Relaxed structures: R3m GeTe(11-20) on Fddd Sc2S3(001)

3 cells of GeTe(11-20) on 2 of Sc2S3(001), with [1-102] along [100]; the film is strained by +1.6% and −2.9% in the plane and +0.5% along its normal. The learned potential PET-MAD placed the film on the substrate, for up to three pairs of terminations. DFT then relaxed up to 6 Å on each side of the interface, with the rest of the substrate held and the rest of the film rigid, and the same atoms of each slab alone.

The strained slab of R3m GeTe(11-20) alone (33 Ge and 33 Te atoms), relaxed in r2SCAN+rVV10:
66
Lattice="-4.2809 6.0181 0 -8.4602 -6.0181 0 0 0 34.56" pbc="T T F"
Te -8.959 -3.696 6.787
Te -7.566 0.316 6.783
Te -6.174 4.327 6.785
Ge -5.045 -0.578 7.008
Ge -10.717 1.428 7.008
Ge -3.652 3.434 7.01
Ge -8.418 -1.589 8.646
Ge -1.353 0.414 8.647
Ge -7.026 2.419 8.646
Te -5.458 -2.707 8.837
Te -11.132 -0.7 8.838
Te -4.066 1.305 8.837
Te -8.971 -3.662 11.017
Te -7.577 0.35 11.017
Te -6.185 4.362 11.016
Ge -6.395 -4.458 11.115
Ge -5.002 -0.446 11.115
Ge -3.61 3.566 11.115
Te -5.436 -2.658 13.074
Ge -8.417 -1.417 13.076
Te -11.11 -0.652 13.074
Ge -1.35 0.589 13.076
Te -4.043 1.354 13.074
Ge -7.024 2.595 13.076
Ge -6.277 -4.426 15.174
Te -8.97 -3.661 15.172
Ge -4.884 -0.414 15.174
Te -7.577 0.351 15.172
Ge -3.491 3.598 15.174
Te -6.183 4.363 15.172
Te -5.436 -2.658 17.27
Ge -8.417 -1.417 17.272
Te -11.11 -0.652 17.27
Ge -1.35 0.589 17.272
Te -4.043 1.354 17.27
Ge -7.024 2.595 17.272
Ge -6.277 -4.426 19.37
Te -8.97 -3.661 19.368
Ge -4.884 -0.414 19.37
Te -7.577 0.351 19.368
Ge -3.491 3.598 19.37
Te -6.183 4.363 19.368
Te -5.436 -2.658 21.466
Ge -8.417 -1.417 21.468
Te -11.11 -0.652 21.466
Ge -1.35 0.589 21.468
Te -4.043 1.354 21.466
Ge -7.024 2.595 21.468
Ge -6.392 -4.459 23.437
Ge -4.999 -0.446 23.437
Ge -3.606 3.565 23.437
Te -8.982 -3.649 23.507
Te -7.589 0.363 23.507
Te -6.196 4.375 23.507
Te -5.467 -2.705 25.753
Te -11.141 -0.699 25.753
Te -4.074 1.307 25.753
Ge -8.424 -1.571 25.97
Ge -1.357 0.435 25.97
Ge -7.03 2.441 25.97
Ge -5.018 -0.583 27.573
Ge -10.692 1.423 27.573
Ge -3.625 3.429 27.573
Te -8.964 -3.683 27.851
Te -7.571 0.329 27.851
Te -6.177 4.341 27.851
